Relaxed structures from a DFT study of the reaction N2(g) → N2* (addition to dangling bonds; one N atom bonds to each site) at an atom of a step's edge and the lower terrace's nearest (bare Si and bare C) on otherwise H-covered 4H-SiC(000-1) with bilayer steps

They can include metastable forms and reference structures, such as a clean host or a free molecule. Learned potentials proposed many of the starting structures, and made any amorphous part.

A slab (C80H70Si80), relaxed in r2SCAN+rVV10 with the first 96 atoms held:
230
Lattice="12.2996 0 0 0 21.3035 0 0 0 22.5" pbc="T T F"
H 0 0 6
H 3.075 0 6
H 6.15 0 6
H 9.225 0 6
H 1.537 2.663 6
H 4.612 2.663 6
H 7.687 2.663 6
H 10.762 2.663 6
H 0 5.326 6
H 3.075 5.326 6
H 6.15 5.326 6
H 9.225 5.326 6
H 1.537 7.989 6
H 4.612 7.989 6
H 7.687 7.989 6
H 10.762 7.989 6
H 0 10.652 6
H 3.075 10.652 6
H 6.15 10.652 6
H 9.225 10.652 6
H 1.537 13.315 6
H 4.612 13.315 6
H 7.687 13.315 6
H 10.762 13.315 6
H 0 15.978 6
H 3.075 15.978 6
H 6.15 15.978 6
H 9.225 15.978 6
H 1.537 18.641 6
H 4.612 18.641 6
H 7.687 18.641 6
H 10.762 18.641 6
Si 0 0 7.49
Si 3.075 0 7.49
Si 6.15 0 7.49
Si 9.225 0 7.49
Si 1.537 2.663 7.49
Si 4.612 2.663 7.49
Si 7.687 2.663 7.49
Si 10.762 2.663 7.49
Si 0 5.326 7.49
Si 3.075 5.326 7.49
Si 6.15 5.326 7.49
Si 9.225 5.326 7.49
Si 1.537 7.989 7.49
Si 4.612 7.989 7.49
Si 7.687 7.989 7.49
Si 10.762 7.989 7.49
Si 0 10.652 7.49
Si 3.075 10.652 7.49
Si 6.15 10.652 7.49
Si 9.225 10.652 7.49
Si 1.537 13.315 7.49
Si 4.612 13.315 7.49
Si 7.687 13.315 7.49
Si 10.762 13.315 7.49
Si 0 15.978 7.49
Si 3.075 15.978 7.49
Si 6.15 15.978 7.49
Si 9.225 15.978 7.49
Si 1.537 18.641 7.49
Si 4.612 18.641 7.49
Si 7.687 18.641 7.49
Si 10.762 18.641 7.49
C 0 1.775 8.117
C 3.075 1.775 8.117
C 6.15 1.775 8.117
C 9.225 1.775 8.117
C 1.537 4.438 8.117
C 4.612 4.438 8.117
C 7.687 4.438 8.117
C 10.762 4.438 8.117
C 0 7.101 8.117
C 3.075 7.101 8.117
C 6.15 7.101 8.117
C 9.225 7.101 8.117
C 1.537 9.764 8.117
C 4.612 9.764 8.117
C 7.687 9.764 8.117
C 10.762 9.764 8.117
C 0 12.427 8.117
C 3.075 12.427 8.117
C 6.15 12.427 8.117
C 9.225 12.427 8.117
C 1.537 15.09 8.117
C 4.612 15.09 8.117
C 7.687 15.09 8.117
C 10.762 15.09 8.117
C 0 17.753 8.117
C 3.075 17.753 8.117
C 6.15 17.753 8.117
C 9.225 17.753 8.117
C 1.537 20.416 8.117
C 4.612 20.416 8.117
C 7.687 20.416 8.117
C 10.762 20.416 8.117
Si 0 1.779 10.002
Si 3.075 1.78 10.003
Si 6.15 1.78 10.003
Si 9.224 1.78 10.002
Si 1.539 4.442 9.999
Si 4.614 4.442 10.017
Si 7.686 4.444 10
Si 10.762 4.441 9.998
Si 0 7.103 9.999
Si 3.069 7.109 10.014
Si 6.157 7.111 10.013
Si 9.227 7.103 9.999
Si 1.535 9.762 9.999
Si 4.606 9.764 9.993
Si 7.693 9.766 9.994
Si 10.762 9.76 9.999
Si -0.001 12.422 9.999
Si 3.072 12.422 9.999
Si 6.149 12.42 9.998
Si 9.225 12.422 9.999
Si 1.536 15.088 10.008
Si 4.612 15.087 10.008
Si 7.686 15.087 10.008
Si 10.761 15.088 10.008
Si -0.001 17.746 10.014
Si 3.075 17.746 10.014
Si 6.149 17.746 10.014
Si 9.224 17.746 10.014
Si 1.538 20.422 9.986
Si 4.612 20.422 9.986
Si 7.687 20.422 9.986
Si 10.762 20.422 9.986
C 4.617 6.23 10.473
C 1.538 0.889 10.59
C 4.613 0.889 10.59
C 7.687 0.888 10.59
C 10.762 0.889 10.59
C 0 3.555 10.591
C 3.073 3.555 10.597
C 6.153 3.554 10.597
C 9.225 3.556 10.591
C 1.534 6.216 10.587
C 7.692 6.22 10.586
C 10.763 6.216 10.582
C 3.071 8.88 10.633
C 6.152 8.891 10.61
C 9.224 8.874 10.631
C 12.298 8.873 10.632
C 1.535 11.533 10.631
C 4.61 11.532 10.631
C 7.688 11.532 10.632
C 10.761 11.532 10.631
C -0.001 14.193 10.629
C 3.074 14.193 10.629
C 6.149 14.191 10.629
C 9.224 14.193 10.629
C 0 19.536 10.568
C 3.075 19.536 10.568
C 6.15 19.536 10.568
C 9.224 19.536 10.568
C 1.537 16.865 10.664
C 4.612 16.864 10.664
C 7.686 16.864 10.664
C 10.761 16.865 10.664
H 1.537 0.884 11.692
H 4.613 0.884 11.692
H 7.687 0.883 11.692
H 10.762 0.884 11.692
H 0 3.559 11.692
H 3.066 3.555 11.698
H 6.159 3.555 11.698
H 9.225 3.559 11.692
H 1.529 6.197 11.686
H 7.688 6.207 11.687
H 10.763 6.199 11.681
H 0 19.583 11.662
H 3.075 19.583 11.662
H 6.15 19.583 11.662
H 9.225 19.583 11.662
Si 3.065 8.852 12.512
Si 6.132 8.873 12.476
Si 9.228 8.854 12.51
Si 12.296 8.864 12.512
Si 1.534 11.51 12.521
Si 4.608 11.509 12.518
Si 7.681 11.503 12.519
Si 10.76 11.511 12.521
Si 3.073 14.168 12.517
Si 6.148 14.165 12.517
Si 9.221 14.165 12.517
Si 12.298 14.168 12.517
Si 1.536 16.838 12.565
Si 4.611 16.836 12.565
Si 7.685 16.836 12.565
Si 10.76 16.836 12.565
H 3.064 7.447 13.021
H 9.243 7.452 13.03
H 12.295 7.462 13.036
C 1.533 9.731 13.122
C 4.601 9.719 13.125
C 7.68 9.705 13.123
C 10.758 9.731 13.121
C 3.072 12.391 13.118
C 6.146 12.385 13.118
C 9.219 12.386 13.119
C 12.297 12.393 13.117
C 1.536 15.044 13.115
C 4.611 15.042 13.115
C 7.684 15.042 13.116
C 10.759 15.042 13.116
C 3.074 17.594 13.314
C 6.148 17.593 13.315
C 9.223 17.593 13.315
C 12.297 17.593 13.315
H 3.075 18.684 13.302
H 6.149 18.684 13.302
H 9.221 18.683 13.302
H 12.296 18.684 13.302
H 1.532 9.732 14.221
H 4.614 9.724 14.223
H 7.673 9.711 14.222
H 10.759 9.733 14.22
H 3.072 12.4 14.219
H 6.146 12.397 14.219
H 9.222 12.396 14.22
H 12.297 12.402 14.218
H 1.536 15.034 14.216
H 4.611 15.032 14.216
H 7.685 15.031 14.217
H 10.76 15.032 14.217
H 3.074 17.293 14.371
H 6.148 17.293 14.371
H 9.223 17.293 14.371
H 12.298 17.293 14.371

A slab (C80H70N2Si80), relaxed in r2SCAN+rVV10 with the first 96 atoms held:
232
Lattice="12.2996 0 0 0 21.3035 0 0 0 22.5" pbc="T T F"
H 0 0 6
H 3.075 0 6
H 6.15 0 6
H 9.225 0 6
H 1.537 2.663 6
H 4.612 2.663 6
H 7.687 2.663 6
H 10.762 2.663 6
H 0 5.326 6
H 3.075 5.326 6
H 6.15 5.326 6
H 9.225 5.326 6
H 1.537 7.989 6
H 4.612 7.989 6
H 7.687 7.989 6
H 10.762 7.989 6
H 0 10.652 6
H 3.075 10.652 6
H 6.15 10.652 6
H 9.225 10.652 6
H 1.537 13.315 6
H 4.612 13.315 6
H 7.687 13.315 6
H 10.762 13.315 6
H 0 15.978 6
H 3.075 15.978 6
H 6.15 15.978 6
H 9.225 15.978 6
H 1.537 18.641 6
H 4.612 18.641 6
H 7.687 18.641 6
H 10.762 18.641 6
Si 0 0 7.49
Si 3.075 0 7.49
Si 6.15 0 7.49
Si 9.225 0 7.49
Si 1.537 2.663 7.49
Si 4.612 2.663 7.49
Si 7.687 2.663 7.49
Si 10.762 2.663 7.49
Si 0 5.326 7.49
Si 3.075 5.326 7.49
Si 6.15 5.326 7.49
Si 9.225 5.326 7.49
Si 1.537 7.989 7.49
Si 4.612 7.989 7.49
Si 7.687 7.989 7.49
Si 10.762 7.989 7.49
Si 0 10.652 7.49
Si 3.075 10.652 7.49
Si 6.15 10.652 7.49
Si 9.225 10.652 7.49
Si 1.537 13.315 7.49
Si 4.612 13.315 7.49
Si 7.687 13.315 7.49
Si 10.762 13.315 7.49
Si 0 15.978 7.49
Si 3.075 15.978 7.49
Si 6.15 15.978 7.49
Si 9.225 15.978 7.49
Si 1.537 18.641 7.49
Si 4.612 18.641 7.49
Si 7.687 18.641 7.49
Si 10.762 18.641 7.49
C 0 1.775 8.117
C 3.075 1.775 8.117
C 6.15 1.775 8.117
C 9.225 1.775 8.117
C 1.537 4.438 8.117
C 4.612 4.438 8.117
C 7.687 4.438 8.117
C 10.762 4.438 8.117
C 0 7.101 8.117
C 3.075 7.101 8.117
C 6.15 7.101 8.117
C 9.225 7.101 8.117
C 1.537 9.764 8.117
C 4.612 9.764 8.117
C 7.687 9.764 8.117
C 10.762 9.764 8.117
C 0 12.427 8.117
C 3.075 12.427 8.117
C 6.15 12.427 8.117
C 9.225 12.427 8.117
C 1.537 15.09 8.117
C 4.612 15.09 8.117
C 7.687 15.09 8.117
C 10.762 15.09 8.117
C 0 17.753 8.117
C 3.075 17.753 8.117
C 6.15 17.753 8.117
C 9.225 17.753 8.117
C 1.537 20.416 8.117
C 4.612 20.416 8.117
C 7.687 20.416 8.117
C 10.762 20.416 8.117
Si 0 1.779 10.002
Si 3.075 1.78 10.003
Si 6.15 1.78 10.003
Si 9.224 1.78 10.002
Si 1.539 4.442 9.999
Si 4.613 4.441 10.018
Si 7.686 4.444 10
Si 10.763 4.441 9.998
Si 0 7.103 10
Si 3.069 7.109 10.014
Si 6.157 7.112 10.012
Si 9.227 7.103 9.998
Si 1.535 9.762 9.999
Si 4.606 9.764 9.993
Si 7.692 9.766 9.993
Si 10.762 9.76 9.999
Si 3.072 12.422 9.999
Si 6.149 12.42 9.999
Si 9.225 12.422 9.999
Si 12.298 12.422 9.999
Si 1.536 15.088 10.008
Si 4.612 15.087 10.008
Si 7.686 15.087 10.008
Si 10.761 15.088 10.008
Si -0.001 17.746 10.014
Si 3.075 17.746 10.014
Si 6.149 17.746 10.014
Si 9.224 17.746 10.014
Si 1.538 20.422 9.986
Si 4.612 20.422 9.986
Si 7.687 20.422 9.986
Si 10.762 20.422 9.986
C 4.617 6.23 10.473
C 1.538 0.889 10.59
C 4.613 0.889 10.59
C 7.687 0.889 10.59
C 10.762 0.889 10.59
C 0 3.555 10.591
C 3.073 3.554 10.597
C 6.153 3.554 10.598
C 9.224 3.556 10.591
C 1.534 6.216 10.587
C 7.692 6.22 10.586
C 10.763 6.216 10.582
C -0.001 8.874 10.632
C 3.071 8.88 10.632
C 6.152 8.891 10.609
C 9.224 8.874 10.63
C 1.535 11.533 10.631
C 4.61 11.532 10.631
C 7.688 11.532 10.632
C 10.761 11.532 10.63
C 3.074 14.193 10.629
C 6.149 14.191 10.629
C 9.224 14.193 10.629
C 12.298 14.193 10.629
C 0 19.536 10.568
C 3.075 19.536 10.568
C 6.15 19.536 10.568
C 9.224 19.536 10.568
C 1.537 16.865 10.664
C 4.612 16.864 10.664
C 7.686 16.864 10.664
C 10.761 16.865 10.664
H 1.538 0.884 11.692
H 4.612 0.886 11.692
H 7.687 0.883 11.692
H 10.762 0.883 11.692
H 0.001 3.558 11.692
H 3.068 3.552 11.697
H 6.159 3.551 11.698
H 9.225 3.559 11.693
H 1.529 6.196 11.686
H 7.687 6.209 11.686
H 10.762 6.2 11.681
H 0 19.583 11.662
H 3.075 19.583 11.662
H 6.15 19.583 11.662
H 9.225 19.583 11.662
Si 3.064 8.854 12.51
Si 6.132 8.87 12.476
Si 9.227 8.854 12.51
Si 12.296 8.865 12.512
Si 1.534 11.511 12.521
Si 4.608 11.508 12.519
Si 7.681 11.501 12.52
Si 10.759 11.51 12.52
Si 3.073 14.168 12.517
Si 6.148 14.164 12.517
Si 9.221 14.165 12.517
Si 12.297 14.168 12.517
Si 1.536 16.838 12.565
Si 4.611 16.836 12.565
Si 7.685 16.835 12.565
Si 10.76 16.836 12.565
H 3.056 7.449 13.017
H 9.245 7.451 13.029
H 12.295 7.463 13.036
C 1.532 9.732 13.121
C 4.601 9.717 13.125
C 7.68 9.703 13.123
C 10.758 9.731 13.12
C 3.072 12.391 13.119
C 6.146 12.384 13.119
C 9.219 12.386 13.119
C 12.296 12.393 13.118
C 1.535 15.044 13.115
C 4.611 15.042 13.116
C 7.684 15.041 13.116
C 10.759 15.042 13.116
C 3.074 17.593 13.314
C 6.148 17.593 13.315
C 9.222 17.592 13.315
C 12.297 17.593 13.315
H 3.075 18.684 13.302
H 6.149 18.683 13.302
H 9.221 18.683 13.302
H 12.296 18.683 13.302
N 4.574 4.711 13.928
H 1.533 9.733 14.221
H 4.615 9.719 14.223
H 7.671 9.707 14.222
H 10.758 9.732 14.22
H 3.072 12.399 14.219
H 6.146 12.396 14.219
H 9.221 12.396 14.22
H 12.297 12.402 14.218
H 1.536 15.033 14.216
H 4.611 15.031 14.216
H 7.685 15.031 14.217
H 10.76 15.032 14.217
N 4.949 5.601 14.44
H 3.074 17.293 14.371
H 6.148 17.293 14.371
H 9.223 17.292 14.371
H 12.298 17.293 14.371

A slab (C80H70N2Si80), relaxed in r2SCAN+rVV10 with the first 96 atoms held:
232
Lattice="12.2996 0 0 0 21.3035 0 0 0 22.5" pbc="T T F"
H 0 0 6
H 3.075 0 6
H 6.15 0 6
H 9.225 0 6
H 1.537 2.663 6
H 4.612 2.663 6
H 7.687 2.663 6
H 10.762 2.663 6
H 0 5.326 6
H 3.075 5.326 6
H 6.15 5.326 6
H 9.225 5.326 6
H 1.537 7.989 6
H 4.612 7.989 6
H 7.687 7.989 6
H 10.762 7.989 6
H 0 10.652 6
H 3.075 10.652 6
H 6.15 10.652 6
H 9.225 10.652 6
H 1.537 13.315 6
H 4.612 13.315 6
H 7.687 13.315 6
H 10.762 13.315 6
H 0 15.978 6
H 3.075 15.978 6
H 6.15 15.978 6
H 9.225 15.978 6
H 1.537 18.641 6
H 4.612 18.641 6
H 7.687 18.641 6
H 10.762 18.641 6
Si 0 0 7.49
Si 3.075 0 7.49
Si 6.15 0 7.49
Si 9.225 0 7.49
Si 1.537 2.663 7.49
Si 4.612 2.663 7.49
Si 7.687 2.663 7.49
Si 10.762 2.663 7.49
Si 0 5.326 7.49
Si 3.075 5.326 7.49
Si 6.15 5.326 7.49
Si 9.225 5.326 7.49
Si 1.537 7.989 7.49
Si 4.612 7.989 7.49
Si 7.687 7.989 7.49
Si 10.762 7.989 7.49
Si 0 10.652 7.49
Si 3.075 10.652 7.49
Si 6.15 10.652 7.49
Si 9.225 10.652 7.49
Si 1.537 13.315 7.49
Si 4.612 13.315 7.49
Si 7.687 13.315 7.49
Si 10.762 13.315 7.49
Si 0 15.978 7.49
Si 3.075 15.978 7.49
Si 6.15 15.978 7.49
Si 9.225 15.978 7.49
Si 1.537 18.641 7.49
Si 4.612 18.641 7.49
Si 7.687 18.641 7.49
Si 10.762 18.641 7.49
C 0 1.775 8.117
C 3.075 1.775 8.117
C 6.15 1.775 8.117
C 9.225 1.775 8.117
C 1.537 4.438 8.117
C 4.612 4.438 8.117
C 7.687 4.438 8.117
C 10.762 4.438 8.117
C 0 7.101 8.117
C 3.075 7.101 8.117
C 6.15 7.101 8.117
C 9.225 7.101 8.117
C 1.537 9.764 8.117
C 4.612 9.764 8.117
C 7.687 9.764 8.117
C 10.762 9.764 8.117
C 0 12.427 8.117
C 3.075 12.427 8.117
C 6.15 12.427 8.117
C 9.225 12.427 8.117
C 1.537 15.09 8.117
C 4.612 15.09 8.117
C 7.687 15.09 8.117
C 10.762 15.09 8.117
C 0 17.753 8.117
C 3.075 17.753 8.117
C 6.15 17.753 8.117
C 9.225 17.753 8.117
C 1.537 20.416 8.117
C 4.612 20.416 8.117
C 7.687 20.416 8.117
C 10.762 20.416 8.117
Si 0.002 1.779 10.003
Si 3.08 1.786 10.005
Si 6.151 1.784 10.004
Si 9.225 1.78 10.003
Si 1.543 4.442 9.999
Si 7.69 4.445 9.998
Si 10.766 4.44 9.998
Si 4.621 4.457 10.024
Si 0.008 7.102 10
Si 3.092 7.111 10.027
Si 6.179 7.134 9.966
Si 9.235 7.102 9.993
Si 1.527 9.76 9.998
Si 4.597 9.77 9.985
Si 7.689 9.768 9.986
Si 10.756 9.756 9.999
Si 3.065 12.42 9.998
Si 6.142 12.415 10
Si 9.217 12.416 10.001
Si 12.29 12.418 9.999
Si 1.531 15.085 10.009
Si 4.607 15.083 10.009
Si 7.681 15.081 10.01
Si 10.755 15.083 10.01
Si 3.072 17.744 10.016
Si 6.146 17.743 10.016
Si 9.22 17.743 10.016
Si 12.295 17.744 10.016
Si 1.538 20.423 9.987
Si 4.612 20.423 9.987
Si 7.686 20.422 9.987
Si 10.761 20.421 9.987
C 1.541 0.892 10.591
C 4.614 0.891 10.591
C 7.687 0.89 10.591
C 10.763 0.889 10.591
C 0.004 3.555 10.591
C 3.081 3.565 10.599
C 6.156 3.56 10.596
C 9.227 3.557 10.591
C 1.552 6.215 10.586
C 7.698 6.225 10.573
C 10.771 6.214 10.58
C 3.066 8.88 10.635
C 6.143 8.9 10.567
C 9.217 8.869 10.624
C 12.292 8.87 10.631
C 1.527 11.531 10.629
C 4.6 11.53 10.629
C 7.679 11.524 10.633
C 10.753 11.526 10.631
C 3.067 14.19 10.629
C 6.142 14.184 10.63
C 9.216 14.184 10.632
C 12.291 14.189 10.629
C -0.001 19.536 10.569
C 3.075 19.535 10.569
C 6.149 19.534 10.569
C 9.223 19.534 10.569
C 4.684 6.268 10.677
C 1.532 16.862 10.665
C 4.608 16.86 10.666
C 7.682 16.858 10.666
C 10.756 16.86 10.666
H 1.539 0.887 11.692
H 4.614 0.887 11.693
H 7.687 0.885 11.692
H 10.763 0.884 11.692
H 0.004 3.559 11.692
H 3.077 3.573 11.7
H 6.155 3.572 11.697
H 9.225 3.561 11.692
H 1.542 6.189 11.685
H 7.706 6.205 11.671
H 10.767 6.198 11.679
H 0 19.582 11.663
H 3.075 19.582 11.663
H 6.149 19.582 11.663
H 9.224 19.582 11.663
N 4.938 6.197 12.207
Si 6.046 8.775 12.408
Si 9.198 8.815 12.503
Si 3.007 8.859 12.519
Si 12.268 8.859 12.513
Si 7.644 11.441 12.523
Si 1.508 11.514 12.519
Si 4.585 11.483 12.518
Si 10.735 11.492 12.521
Si 6.135 14.141 12.519
Si 9.199 14.135 12.521
Si 3.061 14.155 12.518
Si 12.279 14.159 12.517
Si 1.525 16.826 12.566
Si 4.603 16.821 12.567
Si 7.674 16.817 12.567
Si 10.745 16.818 12.567
N 5.59 7.055 12.833
H 9.255 7.406 12.998
H 2.915 7.466 13.029
H 12.286 7.457 13.033
C 7.6 9.594 13.099
C 1.488 9.747 13.122
C 4.572 9.687 13.103
C 10.719 9.711 13.119
C 9.182 12.342 13.121
C 3.054 12.377 13.116
C 6.125 12.353 13.119
C 12.268 12.386 13.117
C 1.521 15.03 13.115
C 4.6 15.025 13.116
C 7.668 15.02 13.118
C 10.736 15.021 13.117
C 3.064 17.578 13.316
C 6.139 17.577 13.317
C 9.21 17.576 13.317
C 12.284 17.574 13.317
H 3.067 18.669 13.301
H 6.141 18.667 13.3
H 9.204 18.667 13.3
H 12.275 18.665 13.302
H 7.58 9.601 14.199
H 1.497 9.744 14.221
H 4.63 9.672 14.2
H 10.727 9.713 14.218
H 3.055 12.387 14.217
H 6.123 12.366 14.22
H 9.196 12.358 14.221
H 12.276 12.395 14.217
H 1.522 15.021 14.216
H 4.6 15.017 14.217
H 7.67 15.013 14.219
H 10.744 15.014 14.218
H 3.065 17.28 14.373
H 6.14 17.28 14.374
H 9.212 17.28 14.375
H 12.287 17.276 14.374

A slab (C80H70N2Si80), relaxed in r2SCAN+rVV10 with the first 96 atoms held:
232
Lattice="12.2996 0 0 0 21.3035 0 0 0 22.5" pbc="T T F"
H 0 0 6
H 3.075 0 6
H 6.15 0 6
H 9.225 0 6
H 1.537 2.663 6
H 4.612 2.663 6
H 7.687 2.663 6
H 10.762 2.663 6
H 0 5.326 6
H 3.075 5.326 6
H 6.15 5.326 6
H 9.225 5.326 6
H 1.537 7.989 6
H 4.612 7.989 6
H 7.687 7.989 6
H 10.762 7.989 6
H 0 10.652 6
H 3.075 10.652 6
H 6.15 10.652 6
H 9.225 10.652 6
H 1.537 13.315 6
H 4.612 13.315 6
H 7.687 13.315 6
H 10.762 13.315 6
H 0 15.978 6
H 3.075 15.978 6
H 6.15 15.978 6
H 9.225 15.978 6
H 1.537 18.641 6
H 4.612 18.641 6
H 7.687 18.641 6
H 10.762 18.641 6
Si 0 0 7.49
Si 3.075 0 7.49
Si 6.15 0 7.49
Si 9.225 0 7.49
Si 1.537 2.663 7.49
Si 4.612 2.663 7.49
Si 7.687 2.663 7.49
Si 10.762 2.663 7.49
Si 0 5.326 7.49
Si 3.075 5.326 7.49
Si 6.15 5.326 7.49
Si 9.225 5.326 7.49
Si 1.537 7.989 7.49
Si 4.612 7.989 7.49
Si 7.687 7.989 7.49
Si 10.762 7.989 7.49
Si 0 10.652 7.49
Si 3.075 10.652 7.49
Si 6.15 10.652 7.49
Si 9.225 10.652 7.49
Si 1.537 13.315 7.49
Si 4.612 13.315 7.49
Si 7.687 13.315 7.49
Si 10.762 13.315 7.49
Si 0 15.978 7.49
Si 3.075 15.978 7.49
Si 6.15 15.978 7.49
Si 9.225 15.978 7.49
Si 1.537 18.641 7.49
Si 4.612 18.641 7.49
Si 7.687 18.641 7.49
Si 10.762 18.641 7.49
C 0 1.775 8.117
C 3.075 1.775 8.117
C 6.15 1.775 8.117
C 9.225 1.775 8.117
C 1.537 4.438 8.117
C 4.612 4.438 8.117
C 7.687 4.438 8.117
C 10.762 4.438 8.117
C 0 7.101 8.117
C 3.075 7.101 8.117
C 6.15 7.101 8.117
C 9.225 7.101 8.117
C 1.537 9.764 8.117
C 4.612 9.764 8.117
C 7.687 9.764 8.117
C 10.762 9.764 8.117
C 0 12.427 8.117
C 3.075 12.427 8.117
C 6.15 12.427 8.117
C 9.225 12.427 8.117
C 1.537 15.09 8.117
C 4.612 15.09 8.117
C 7.687 15.09 8.117
C 10.762 15.09 8.117
C 0 17.753 8.117
C 3.075 17.753 8.117
C 6.15 17.753 8.117
C 9.225 17.753 8.117
C 1.537 20.416 8.117
C 4.612 20.416 8.117
C 7.687 20.416 8.117
C 10.762 20.416 8.117
Si 0.002 1.781 10.002
Si 3.079 1.79 10.003
Si 6.148 1.788 10.003
Si 9.224 1.78 10.002
Si 1.545 4.442 10
Si 7.685 4.438 9.997
Si 10.765 4.439 9.998
Si 4.617 4.491 10.044
Si 0.009 7.095 9.998
Si 3.117 7.076 10.026
Si 6.114 7.062 10.004
Si 9.226 7.094 9.992
Si 1.534 9.754 9.996
Si 4.589 9.757 9.986
Si 7.695 9.758 9.985
Si 10.764 9.756 9.996
Si 3.067 12.422 9.996
Si 6.146 12.42 9.995
Si 9.225 12.42 9.997
Si 12.297 12.42 9.997
Si 1.534 15.088 10.007
Si 4.609 15.088 10.007
Si 7.685 15.087 10.007
Si 10.76 15.088 10.008
Si 3.074 17.748 10.014
Si 6.148 17.747 10.014
Si 9.223 17.747 10.014
Si 12.298 17.748 10.014
Si 1.538 20.426 9.986
Si 4.612 20.426 9.986
Si 7.686 20.425 9.986
Si 10.762 20.424 9.986
C 1.54 0.891 10.59
C 4.613 0.89 10.59
C 7.686 0.89 10.59
C 10.763 0.889 10.591
C 0.003 3.555 10.591
C 3.079 3.559 10.596
C 6.153 3.557 10.598
C 9.227 3.555 10.591
C 1.543 6.216 10.584
C 4.628 6.238 10.597
C 7.692 6.218 10.576
C 10.765 6.216 10.581
C 3.067 8.873 10.632
C 6.146 8.878 10.61
C 9.222 8.87 10.629
C 12.296 8.871 10.632
C 1.532 11.53 10.629
C 4.606 11.529 10.628
C 7.684 11.527 10.63
C 10.759 11.529 10.63
C 3.072 14.191 10.629
C 6.147 14.189 10.629
C 9.222 14.189 10.63
C 12.296 14.191 10.629
C 0 19.536 10.568
C 3.075 19.536 10.568
C 6.149 19.535 10.568
C 9.224 19.535 10.568
C 1.536 16.863 10.665
C 4.611 16.862 10.665
C 7.685 16.862 10.665
C 10.76 16.863 10.665
H 1.54 0.886 11.692
H 4.613 0.887 11.692
H 7.686 0.885 11.692
H 10.763 0.884 11.692
H 0.003 3.558 11.692
H 3.065 3.563 11.697
H 6.167 3.556 11.699
H 9.225 3.557 11.692
H 1.543 6.187 11.684
H 7.724 6.175 11.672
H 10.765 6.195 11.681
H 0 19.585 11.662
H 3.075 19.585 11.662
H 6.149 19.585 11.662
H 9.224 19.584 11.662
Si 6.116 8.981 12.414
Si 3.04 8.844 12.502
Si 9.229 8.842 12.501
Si 12.291 8.86 12.509
Si 1.524 11.51 12.516
Si 4.595 11.518 12.511
Si 7.677 11.506 12.512
Si 10.756 11.505 12.517
Si 3.069 14.167 12.515
Si 6.144 14.164 12.515
Si 9.216 14.161 12.516
Si 12.292 14.166 12.516
Si 1.533 16.835 12.564
Si 4.609 16.834 12.564
Si 7.683 16.833 12.564
Si 10.756 16.832 12.564
N 5.869 7.101 13.041
H 9.227 7.444 13.032
H 12.293 7.462 13.041
H 3.022 7.463 13.06
C 1.523 9.736 13.122
C 4.593 9.709 13.121
C 7.662 9.679 13.123
C 10.748 9.724 13.122
C 3.064 12.386 13.12
C 6.14 12.378 13.117
C 9.212 12.374 13.121
C 12.289 12.39 13.118
C 1.531 15.039 13.116
C 4.607 15.037 13.116
C 7.68 15.036 13.117
C 10.753 15.036 13.117
C 3.071 17.588 13.315
C 6.146 17.588 13.316
C 9.219 17.587 13.316
C 12.294 17.586 13.316
H 3.072 18.679 13.301
H 6.146 18.678 13.301
H 9.218 18.678 13.301
H 12.291 18.677 13.302
N 6.004 6.419 13.914
H 1.524 9.734 14.221
H 4.636 9.72 14.219
H 7.634 9.7 14.221
H 10.752 9.725 14.221
H 3.066 12.396 14.22
H 6.14 12.391 14.218
H 9.215 12.386 14.221
H 12.292 12.398 14.218
H 1.532 15.03 14.217
H 4.608 15.029 14.217
H 7.681 15.027 14.218
H 10.756 15.027 14.218
H 3.071 17.289 14.372
H 6.146 17.288 14.372
H 9.22 17.288 14.373
H 12.295 17.286 14.372
